Relaxed crystal structures

SrAg3GaSe4 (P42/mmc), relaxed in r2SCAN:
{"group": "P4_2/mmc", "cell": {"a": 7.502, "c": 7.695}, "sites": [["Ag", "2e", 0, 0, 0.25], ["Ag", "4j", 0.296, 0, 0], ["Sr", "2c", 0, 0.5, 0], ["Ga", "2f", 0.5, 0.5, 0.25], ["Se", "8n", 0.2586, 0.2586, 0.25]]}

SrAg3GaSe4 (Pnma), relaxed in r2SCAN:
{"group": "Pnma", "cell": {"a": 14.905, "b": 8.77, "c": 7.294}, "sites": [["Sr", "4a", 0, 0, 0], ["Ga", "4c", 0.0913, 0.25, 0.3872], ["Ag", "4c", 0.0956, 0.75, 0.3475], ["Ag", "8d", 0.3262, 0.0399, 0.1263], ["Se", "4c", 0.0867, 0.25, 0.7214], ["Se", "4c", 0.9393, 0.25, 0.2525], ["Se", "8d", 0.1642, 0.0244, 0.2623]]}

SrAg3GaSe4 (I222), relaxed in r2SCAN:
{"group": "I222", "cell": {"a": 6.879, "b": 7.23, "c": 8.534}, "sites": [["Ag", "2a", 0, 0, 0], ["Ag", "4i", 0, 0, 0.3344], ["Sr", "2d", 0, 0.5, 0], ["Ga", "2b", 0.5, 0, 0], ["Se", "8k", 0.2097, 0.3059, 0.3433]]}

SrAg3GaSe4 (P1), relaxed in r2SCAN:
{"group": "P1", "cell": {"a": 7.442, "b": 8.685, "c": 14.111, "alpha": 90.94, "beta": 89.4, "gamma": 89.7}, "sites": [["Sr", "1a", 0, 0, 0], ["Sr", "1a", -0.0168, 0.5035, -0.0017], ["Sr", "1a", 0.5048, 0.2425, -0.0036], ["Sr", "1a", 0.5047, 0.7466, -0.0001], ["Se", "1a", 0.3271, 0.0002, 0.1199], ["Se", "1a", 0.3192, 0.4911, 0.1114], ["Se", "1a", 0.8332, 0.2599, 0.1238], ["Se", "1a", 0.8384, 0.7537, 0.145], ["Ag", "1a", 0.6605, 0.0177, 0.1821], ["Ag", "1a", 0.6088, 0.4815, 0.2088], ["Ag", "1a", 0.1597, 0.2522, 0.2007], ["Ag", "1a", 0.2707, 0.7344, 0.2135], ["Ag", "1a", 0.3635, 0.0359, 0.3202], ["Ag", "1a", 0.3858, 0.5713, 0.3803], ["Ag", "1a", 0.8949, 0.2353, 0.3509], ["Ga", "1a", 0.865, 0.7542, 0.3269], ["Se", "1a", 0.7, 0.9873, 0.3816], ["Se", "1a", 0.7342, 0.5182, 0.3786], ["Se", "1a", 0.2331, 0.2929, 0.395], ["Se", "1a", 0.1607, 0.8022, 0.3846], ["Ga", "1a", 0.7051, -0.0012, 0.5605], ["Ag", "1a", 0.6023, 0.5638, 0.5554], ["Ga", "1a", 0.1887, 0.2248, 0.5586], ["Ag", "1a", 0.1833, 0.7491, 0.5734], ["Se", "1a", 0.3771, 0.0087, 0.6091], ["Se", "1a", 0.3045, 0.4734, 0.6298], ["Se", "1a", 0.8659, 0.234, 0.6015], ["Se", "1a", 0.8312, 0.7672, 0.6153], ["Ag", "1a", 0.3508, -0.0024, 0.7956], ["Ga", "1a", 0.3287, 0.4855, 0.7991], ["Ag", "1a", 0.8359, 0.2239, 0.7866], ["Ag", "1a", 0.8301, 0.7439, 0.7998], ["Se", "1a", 0.6755, -0.0082, 0.8758], ["Se", "1a", 0.6418, 0.4884, 0.8552], ["Se", "1a", 0.172, 0.26, 0.8643], ["Se", "1a", 0.1801, 0.7261, 0.8593]]}

SrAg3GaSe4 (Pnna), relaxed in r2SCAN:
{"group": "Pnna", "cell": {"a": 9.999, "b": 9.976, "c": 8.558}, "sites": [["Ag", "4d", 0.0148, 0.25, 0.25], ["Ag", "8e", 0.012, 0.2437, 0.5838], ["Sr", "4c", 0.25, 0, 0.1192], ["Ga", "4c", 0.25, 0, 0.6236], ["Se", "8e", 0.0625, 0.0019, 0.8006], ["Se", "8e", 0.2486, 0.6863, 0.0558]]}

SrAg3GaSe4 (C2/c), relaxed in r2SCAN:
{"group": "C2/c", "cell": {"a": 9.84, "b": 8.452, "c": 10.226, "beta": 91.86}, "sites": [["Ag", "4c", 0.25, 0.25, 0], ["Ag", "8f", 0.2218, 0.0872, 0.5112], ["Sr", "4e", 0, 0.6243, 0.25], ["Ga", "4e", 0, 0.1282, 0.25], ["Se", "8f", 0.0063, 0.2997, 0.441], ["Se", "8f", 0.1979, 0.0369, 0.7647]]}

SrAg3GaSe4 (C2/m), relaxed in r2SCAN:
{"group": "C2/m", "cell": {"a": 13.075, "b": 10.031, "c": 8.56, "beta": 130.56}, "sites": [["Ag", "4g", 0, 0.2398, 0], ["Ag", "8j", 0.0128, 0.2396, 0.678], ["Sr", "4i", 0.2545, 0, 0.3832], ["Ga", "4i", 0.2525, 0, 0.8772], ["Se", "4i", 0.0616, 0, 0.8664], ["Se", "4i", 0.4352, 0, 0.2402], ["Se", "8j", 0.2469, 0.1872, 0.6951]]}

SrAg3GaSe4 (Pnma), relaxed in r2SCAN:
{"group": "Pnma", "cell": {"a": 14.544, "b": 8.774, "c": 7.188}, "sites": [["Ag", "4c", 0.1835, 0.25, 0.113], ["Ag", "8d", 0.0728, 0.0135, 0.8668], ["Sr", "4c", 0.0066, 0.25, 0.4726], ["Ga", "4c", 0.3247, 0.25, 0.6392], ["Se", "4c", 0.1692, 0.25, 0.7459], ["Se", "4c", 0.3384, 0.25, 0.3058], ["Se", "8d", 0.0987, 0.5224, 0.2658]]}

SrAg3GaSe4 (P-42m), relaxed in r2SCAN:
{"group": "P-42m", "cell": {"a": 7.115, "c": 8.43}, "sites": [["Ag", "2e", 0.5, 0, 0], ["Ag", "4m", 0, 0.5, 0.3321], ["Sr", "1a", 0, 0, 0], ["Sr", "1b", 0.5, 0.5, 0.5], ["Ga", "1c", 0, 0, 0.5], ["Ga", "1d", 0.5, 0.5, 0], ["Se", "4n", 0.197, 0.197, 0.3382], ["Se", "4n", 0.2966, 0.2966, 0.8465]]}

BaAg3GaSe4 (I222), relaxed in r2SCAN:
{"group": "I222", "cell": {"a": 6.976, "b": 7.313, "c": 8.582}, "sites": [["Ag", "2a", 0, 0, 0], ["Ag", "4i", 0, 0, 0.3323], ["Ba", "2d", 0, 0.5, 0], ["Ga", "2b", 0.5, 0, 0], ["Se", "8k", 0.2061, 0.3087, 0.3438]]}

BaAg3GaSe4 (C2/m), relaxed in r2SCAN:
{"group": "C2/m", "cell": {"a": 13.43, "b": 10.175, "c": 8.603, "beta": 130.81}, "sites": [["Ag", "4g", 0, 0.2807, 0], ["Ag", "8j", 0.0167, 0.2405, 0.6846], ["Ba", "4i", 0.2499, 0, 0.3753], ["Ga", "4i", 0.2451, 0, 0.8702], ["Se", "4i", 0.0613, 0, 0.858], ["Se", "4i", 0.4387, 0, 0.2267], ["Se", "8j", 0.2425, 0.1889, 0.7004]]}

SrAg3GaSe4 (Fdd2), relaxed in r2SCAN:
{"group": "Fdd2", "cell": {"a": 8.585, "b": 14.139, "c": 14.053}, "sites": [["Ag", "8a", 0, 0, 0], ["Ag", "16b", 0.0835, 0.2493, 0.7508], ["Sr", "8a", 0, 0, 0.7405], ["Ga", "8a", 0, 0, 0.2429], ["Se", "16b", 0.067, 0.1589, 0.5841], ["Se", "16b", 0.0773, 0.3446, 0.3956]]}

SrAg3GaSe4 (Pca21), relaxed in r2SCAN:
{"group": "Pca2_1", "cell": {"a": 14.071, "b": 9.027, "c": 14.691}, "sites": [["Ag", "4a", 0.0101, 0.1872, 0], ["Ag", "4a", 0.0743, 0.7062, 0.141], ["Ag", "4a", 0.08, 0.8906, 0.9718], ["Ag", "4a", 0.173, 0.2154, 0.8791], ["Ag", "4a", 0.1747, 0.3911, 0.0574], ["Ag", "4a", 0.2424, 0.6927, 0.0247], ["Sr", "4a", 0.1065, 0.0098, 0.2918], ["Sr", "4a", 0.143, 0.5208, 0.7344], ["Ga", "4a", 0.0602, 0.4767, 0.4169], ["Ga", "4a", 0.1897, 0.0314, 0.6098], ["Se", "4a", 0.0045, 0.7002, 0.3318], ["Se", "4a", 0.0071, 0.5282, 0.5703], ["Se", "4a", 0.0138, 0.7255, 0.8435], ["Se", "4a", 0.0185, 0.0206, 0.6171], ["Se", "4a", 0.2316, 0.4848, 0.41], ["Se", "4a", 0.2425, 0.2323, 0.1929], ["Se", "4a", 0.2427, 0.9896, 0.4555], ["Se", "4a", 0.2498, 0.8066, 0.1873]]}

Li3SrGaSe4 (Pca21), relaxed in r2SCAN:
{"group": "Pca2_1", "cell": {"a": 13.821, "b": 8.814, "c": 14.485}, "sites": [["Li", "4a", -0.0404, 0.2243, 0.0109], ["Li", "4a", 0.0232, 0.7254, 0.1597], ["Li", "4a", 0.0838, 0.926, 1], ["Li", "4a", 0.1907, 0.2312, 0.8521], ["Li", "4a", 0.171, 0.3849, 0.0525], ["Li", "4a", 0.2113, 0.7212, -0.0329], ["Sr", "4a", 0.0981, 0.0197, 0.2861], ["Sr", "4a", 0.155, 0.5543, 0.736], ["Ga", "4a", 0.0526, 0.4742, 0.4259], ["Ga", "4a", 0.2053, 0.023, 0.599], ["Se", "4a", -0.0085, 0.7032, 0.3425], ["Se", "4a", 0.0019, 0.5277, 0.5824], ["Se", "4a", 0.0377, 0.7414, 0.8744], ["Se", "4a", 0.0346, -0.0032, 0.6165], ["Se", "4a", 0.2263, 0.4723, 0.4152], ["Se", "4a", 0.2387, 0.2382, 0.1853], ["Se", "4a", 0.2511, 1.005, 0.4388], ["Se", "4a", 0.2088, 0.7915, 0.1483]]}

Li3SrGaSe4 (Pnma), relaxed in r2SCAN:
{"group": "Pnma", "cell": {"a": 14.405, "b": 8.544, "c": 7.213}, "sites": [["Sr", "4a", 0, 0, 0], ["Ga", "4c", 0.0861, 0.25, 0.3863], ["Li", "4c", 0.0862, 0.75, 0.3778], ["Li", "8d", 0.3197, 0.009, 0.1372], ["Se", "4c", 0.088, 0.25, 0.7272], ["Se", "4c", 0.9252, 0.25, 0.2669], ["Se", "8d", 0.1606, 0.014, 0.2838]]}

SrAg3GaSe4 (Fdd2), relaxed in r2SCAN+rVV10:
{"group": "Fdd2", "cell": {"a": 8.523, "b": 14.056, "c": 13.979}, "sites": [["Ag", "8a", 0, 0, 0], ["Ag", "16b", 0.0835, 0.2496, 0.7503], ["Sr", "8a", 0, 0, 0.7396], ["Ga", "8a", 0, 0, 0.2426], ["Se", "16b", 0.0658, 0.1588, 0.5838], ["Se", "16b", 0.0774, 0.3452, 0.3949]]}

SrAg3GaSe4 (Pca21), relaxed in r2SCAN+rVV10:
{"group": "Pca2_1", "cell": {"a": 13.952, "b": 8.975, "c": 14.561}, "sites": [["Ag", "4a", 0.0101, 0.1867, 0], ["Ag", "4a", 0.0767, 0.7029, 0.1419], ["Ag", "4a", 0.0798, 0.8889, 0.9715], ["Ag", "4a", 0.1736, 0.2142, 0.8775], ["Ag", "4a", 0.1754, 0.3926, 0.0562], ["Ag", "4a", 0.2451, 0.6938, 0.0252], ["Sr", "4a", 0.1051, 0.008, 0.2931], ["Sr", "4a", 0.144, 0.5181, 0.732], ["Ga", "4a", 0.0597, 0.4751, 0.4149], ["Ga", "4a", 0.1899, 0.0323, 0.6108], ["Se", "4a", 0.0043, 0.7003, 0.3301], ["Se", "4a", 0.0074, 0.5287, 0.5692], ["Se", "4a", 0.0157, 0.7259, 0.8405], ["Se", "4a", 0.0179, 0.0229, 0.6174], ["Se", "4a", 0.2318, 0.4858, 0.4085], ["Se", "4a", 0.2394, 0.2325, 0.1936], ["Se", "4a", 0.2424, 0.9886, 0.4555], ["Se", "4a", 0.2513, 0.8067, 0.1898]]}
